Relaxed structures: F-43m BeTe(100) on C2/c Ba2ZnO3(001)

4 cells of BeTe(100) on 2 of Ba2ZnO3(001), with [010] along [100]; the film is strained by +2.8% and +0.3% in the plane and −1.3% along its normal. The learned potential PET-MAD placed the film on the substrate, for up to three pairs of terminations. DFT then relaxed up to 6 Å on each side of the interface, with the rest of the substrate held and the rest of the film rigid, and the same atoms of each slab alone.

The interface (24 Ba, 28 Be, 36 O, 28 Te and 12 Zn atoms), relaxed in r2SCAN+rVV10:
128
Lattice="5.8028 0 0 0 11.3282 0 0 0 50.4" pbc="T T F"
O 0.705 4.355 6.784
O 3.606 10.02 6.784
Ba 3.178 4.28 7.099
Ba 0.277 9.944 7.099
O 2.915 1.947 7.948
O 0.014 7.611 7.948
Zn 3.253 0.021 8.117
Zn 0.351 5.685 8.117
Ba 0.329 2.322 8.159
Ba 3.23 7.986 8.159
O 2.006 5.615 9.243
O 4.907 11.279 9.243
O 4.865 4.572 9.277
O 1.963 10.236 9.277
Zn 3.605 5.649 10.362
Zn 0.703 11.313 10.362
Ba 3.586 2.306 10.547
Ba 0.684 7.97 10.547
O 0.955 1.919 10.759
O 3.857 7.583 10.759
Ba 0.692 4.479 11.469
Ba 3.593 10.143 11.469
O 3.439 4.546 12.003
O 0.537 10.21 12.003
O 3.748 1.118 12.865
O 0.846 6.782 12.865
Ba 0.7 1.177 13.378
Ba 3.602 6.841 13.378
O 0.402 3.725 14.1
O 3.303 9.389 14.1
Ba 3.605 3.339 14.348
Ba 0.704 9.003 14.348
Zn 0.693 5.641 14.481
Zn 3.594 11.305 14.481
O 2.332 1.077 15.568
O 2.332 5.631 15.568
O 5.234 6.741 15.568
O 5.234 11.295 15.568
Zn 3.972 5.641 16.655
Zn 1.07 11.305 16.655
Ba 1.06 3.339 16.787
Ba 3.961 9.003 16.787
O 4.263 3.725 17.035
O 1.361 9.389 17.035
Ba 3.964 1.177 17.758
Ba 1.063 6.841 17.758
O 0.917 1.118 18.27
O 3.818 6.782 18.27
O 1.226 4.546 19.132
O 4.127 10.21 19.132
Ba 1.097 10.185 19.629
Ba 3.816 4.439 19.665
O 0.822 7.644 20.3
O 3.886 1.812 20.476
Ba 0.807 2.377 20.533
Ba 4.008 7.999 20.55
Zn 0.944 5.717 20.715
Zn 4.016 11.223 20.893
O 5.4 4.688 21.709
O 2.596 10.197 21.815
O 2.457 5.809 21.961
O 5.524 10.906 22.25
Ba 1.448 8.061 22.842
Zn 1.463 0.183 22.919
O 1.457 2.156 22.894
Zn 4.179 5.738 22.894
O 4.72 7.574 23.028
Ba 4.065 2.015 23.285
Ba 1.099 4.385 23.866
O 3.933 4.437 24.343
Ba 4.583 9.622 24.407
O 2.655 0.112 24.46
Be 3.742 4.794 25.77
Be 2.754 0.033 25.918
Te 4.855 0.973 26.793
Te 4.96 6.575 26.759
Te 1.842 9.294 26.752
Te 1.988 3.634 26.978
Be 3.41 7.915 28.19
Be 0.435 10.783 28.205
Be 3.447 2.279 28.336
Be 0.534 5.141 28.261
Te 1.939 0.833 29.635
Te 1.975 6.548 29.636
Te 4.83 9.355 29.604
Te 4.889 3.716 29.672
Be 0.516 2.278 31.034
Be 3.412 5.118 31.032
Be 0.506 7.955 31.012
Be 3.401 10.767 31.023
Te 4.86 0.866 32.417
Te 1.958 3.698 32.417
Te 4.86 6.53 32.417
Te 1.958 9.362 32.417
Be 3.409 2.282 33.81
Be 0.507 5.114 33.81
Be 3.409 7.946 33.81
Be 0.507 10.778 33.81
Te 1.958 0.866 35.203
Te 4.86 3.698 35.203
Te 1.958 6.53 35.203
Te 4.86 9.362 35.203
Be 0.507 2.282 36.596
Be 3.409 5.114 36.596
Be 0.507 7.946 36.596
Be 3.409 10.778 36.596
Te 4.86 0.866 37.99
Te 1.958 3.698 37.99
Te 4.86 6.53 37.99
Te 1.958 9.362 37.99
Be 3.409 2.282 39.383
Be 0.507 5.114 39.383
Be 3.409 7.946 39.383
Be 0.507 10.778 39.383
Te 1.967 0.87 40.771
Te 4.853 3.694 40.77
Te 1.967 6.535 40.771
Te 4.853 9.359 40.77
Be 0.5 2.28 42.196
Be 3.408 5.114 42.2
Be 0.5 7.944 42.196
Be 3.408 10.778 42.2
Be 3.407 2.295 43.588
Te 1.817 3.835 43.645
Be 3.407 7.959 43.588
Te 1.817 9.5 43.645
Te 4.982 0.733 43.655
Te 4.982 6.397 43.655

The strained slab of F-43m BeTe(100) alone (28 Be and 28 Te atoms), relaxed in r2SCAN+rVV10:
56
Lattice="5.8028 0 0 0 11.3282 0 0 0 30.24" pbc="T T F"
Be 3.404 5.113 6.611
Te 4.911 0.946 6.673
Te 1.813 3.563 6.685
Te 4.976 6.681 6.675
Te 1.851 9.304 6.667
Be 3.076 11.097 7.3
Be 3.456 2.312 8.116
Be 0.497 5.13 8.136
Be 3.372 7.976 8.126
Be 0.434 10.729 8.099
Te 1.971 0.841 9.543
Te 4.853 3.718 9.562
Te 1.955 6.527 9.553
Te 4.846 9.345 9.574
Be 3.399 5.12 10.943
Be 0.51 7.93 10.945
Be 0.473 2.31 10.951
Be 3.419 10.753 10.956
Te 4.861 0.855 12.336
Te 1.959 3.687 12.336
Te 4.861 6.519 12.336
Te 1.959 9.351 12.336
Be 3.41 2.271 13.729
Be 0.508 5.103 13.729
Be 3.41 7.935 13.729
Be 0.508 10.767 13.729
Te 1.959 0.855 15.122
Te 4.861 3.687 15.122
Te 1.959 6.519 15.122
Te 4.861 9.351 15.122
Be 0.508 2.271 16.516
Be 3.41 5.103 16.516
Be 0.508 7.935 16.516
Be 3.41 10.767 16.516
Te 4.861 0.855 17.909
Te 1.959 3.687 17.909
Te 4.861 6.519 17.909
Te 1.959 9.351 17.909
Be 3.41 2.271 19.302
Be 0.508 5.103 19.302
Be 3.41 7.935 19.302
Be 0.508 10.767 19.302
Te 1.968 0.859 20.691
Te 4.854 3.683 20.69
Te 1.968 6.523 20.691
Te 4.854 9.347 20.69
Be 0.501 2.268 22.116
Be 3.408 5.102 22.119
Be 0.501 7.932 22.116
Be 3.408 10.766 22.119
Be 3.408 2.283 23.507
Be 3.408 7.947 23.507
Te 4.983 0.722 23.574
Te 1.817 3.824 23.564
Te 4.983 6.386 23.574
Te 1.817 9.488 23.564

The interface (24 Ba, 28 Be, 36 O, 28 Te and 12 Zn atoms), relaxed in r2SCAN+rVV10:
128
Lattice="5.8028 0 0 0 11.3282 0 0 0 53.76" pbc="T T F"
O 0.705 4.355 7.192
O 3.606 10.02 7.192
Ba 3.178 4.28 7.507
Ba 0.277 9.944 7.507
O 2.915 1.947 8.356
O 0.014 7.611 8.356
Zn 3.253 0.021 8.525
Zn 0.351 5.685 8.525
Ba 0.329 2.322 8.567
Ba 3.23 7.986 8.567
O 4.865 4.572 9.684
O 2.006 5.615 9.651
O 1.963 10.236 9.684
O 4.907 11.279 9.651
Zn 3.605 5.649 10.769
Zn 0.703 11.313 10.769
Ba 3.586 2.306 10.954
Ba 0.684 7.97 10.954
O 0.955 1.919 11.167
O 3.857 7.583 11.167
Ba 0.692 4.479 11.876
Ba 3.593 10.143 11.876
O 3.439 4.546 12.411
O 0.537 10.21 12.411
O 3.748 1.118 13.273
O 0.846 6.782 13.273
Ba 0.7 1.177 13.786
Ba 3.602 6.841 13.786
O 0.402 3.725 14.508
O 3.303 9.389 14.508
Ba 3.605 3.339 14.756
Ba 0.704 9.003 14.756
Zn 0.693 5.641 14.889
Zn 3.594 11.305 14.889
O 2.332 1.077 15.976
O 2.332 5.631 15.976
O 5.234 6.741 15.976
O 5.234 11.295 15.976
Zn 3.972 5.641 17.062
Zn 1.07 11.305 17.062
Ba 1.06 3.339 17.195
Ba 3.961 9.003 17.195
O 4.263 3.725 17.443
O 1.361 9.389 17.443
Ba 3.964 1.177 18.166
Ba 1.063 6.841 18.166
O 0.917 1.118 18.678
O 3.818 6.782 18.678
O 1.226 4.546 19.54
O 4.127 10.21 19.54
Ba 3.972 4.498 20.08
Ba 1.07 10.166 20.065
O 3.71 1.945 20.785
O 0.806 7.591 20.768
Ba 1.079 2.316 21.012
Ba 3.976 7.981 20.979
Zn 3.965 0.014 21.176
Zn 1.054 5.653 21.18
O 5.598 4.6 22.306
O 2.656 5.622 22.299
O 2.708 10.25 22.253
O 5.558 11.327 22.307
Ba 1.422 7.98 23.34
Zn 1.421 0.044 23.406
Ba 4.32 2.372 23.417
Zn 4.289 5.734 23.454
O 4.612 7.667 23.525
O 1.766 1.969 23.584
Ba 4.337 9.976 24.425
Ba 1.435 4.32 24.483
O 1.117 10.026 24.745
O 3.933 4.442 24.832
Te 0.476 1.124 26.657
Te 0.012 7.205 26.664
Be 4.797 5.961 28.289
Be 4.978 0.428 28.42
Be 1.199 2.419 28.402
Be 1.21 8.165 28.372
Te 3.083 1.434 29.601
Te 0.131 4.249 29.589
Te 3.034 7.075 29.574
Te 0.149 9.916 29.668
Be 4.482 2.86 31.033
Be 1.604 5.656 31.004
Be 4.471 8.501 31.028
Be 1.638 11.323 31.032
Te 0.157 1.427 32.406
Te 3.041 4.262 32.417
Te 0.144 7.078 32.402
Te 3.053 9.912 32.428
Be 4.499 0.006 33.804
Be 1.598 2.838 33.804
Be 4.499 5.67 33.804
Be 1.598 8.502 33.804
Te 3.049 1.422 35.197
Te 0.147 4.254 35.197
Te 3.049 7.086 35.197
Te 0.147 9.918 35.197
Be 1.598 0.006 36.59
Be 4.499 2.838 36.59
Be 1.598 5.67 36.59
Be 4.499 8.502 36.59
Te 0.147 1.422 37.984
Te 3.049 4.254 37.984
Te 0.147 7.086 37.984
Te 3.049 9.918 37.984
Be 4.499 0.006 39.377
Be 1.598 2.838 39.377
Be 4.499 5.67 39.377
Be 1.598 8.502 39.377
Te 3.049 1.422 40.77
Te 0.147 4.254 40.77
Te 3.049 7.086 40.77
Te 0.147 9.918 40.77
Be 1.621 0.023 42.156
Be 4.472 2.821 42.157
Be 1.621 5.688 42.156
Be 4.472 8.486 42.157
Te 0.146 1.424 43.548
Te 0.146 7.088 43.548
Te 3.047 4.255 43.58
Te 3.047 9.919 43.58
Be 1.192 3.232 44.786
Be 4.899 5.28 44.785
Be 1.192 8.896 44.786
Be 4.899 10.944 44.785
Te 0.135 4.247 46.53
Te 0.135 9.912 46.53

The strained slab of F-43m BeTe(100) alone (28 Be and 28 Te atoms), relaxed in r2SCAN+rVV10:
56
Lattice="5.8028 0 0 0 11.3282 0 0 0 33.6" pbc="T T F"
Te 0.13 1.443 6.849
Te 0.129 7.107 6.849
Be 4.877 0.407 8.578
Be 1.192 2.474 8.578
Be 4.876 6.071 8.579
Be 1.191 8.138 8.578
Te 3.035 1.441 9.804
Te 0.134 4.274 9.833
Te 3.034 7.106 9.804
Te 0.134 9.938 9.833
Be 1.606 0.011 11.234
Be 4.464 2.873 11.233
Be 1.606 5.675 11.234
Be 4.463 8.537 11.233
Te 0.133 1.442 12.608
Te 3.035 4.274 12.628
Te 0.133 7.106 12.608
Te 3.035 9.938 12.628
Be 4.485 0.027 14.006
Be 1.583 2.859 14.006
Be 4.485 5.691 14.006
Be 1.583 8.523 14.006
Te 3.034 1.443 15.399
Te 0.133 4.275 15.399
Te 3.034 7.107 15.399
Te 0.133 9.939 15.399
Be 1.583 0.027 16.792
Be 4.485 2.859 16.792
Be 1.583 5.691 16.792
Be 4.485 8.523 16.792
Te 0.133 1.443 18.185
Te 3.034 4.275 18.185
Te 0.133 7.107 18.185
Te 3.034 9.939 18.185
Be 4.485 0.027 19.578
Be 1.583 2.859 19.578
Be 4.485 5.691 19.578
Be 1.583 8.523 19.578
Te 3.034 1.443 20.972
Te 0.133 4.275 20.972
Te 3.034 7.107 20.972
Te 0.133 9.939 20.972
Be 1.606 0.044 22.358
Be 4.457 2.842 22.358
Be 1.606 5.708 22.358
Be 4.457 8.506 22.358
Te 0.131 1.444 23.75
Te 0.131 7.109 23.75
Te 3.032 4.276 23.781
Te 3.032 9.94 23.781
Be 1.178 3.252 24.988
Be 4.884 5.301 24.986
Be 1.178 8.917 24.988
Be 4.884 10.965 24.986
Te 0.12 4.268 26.732
Te 0.12 9.932 26.732
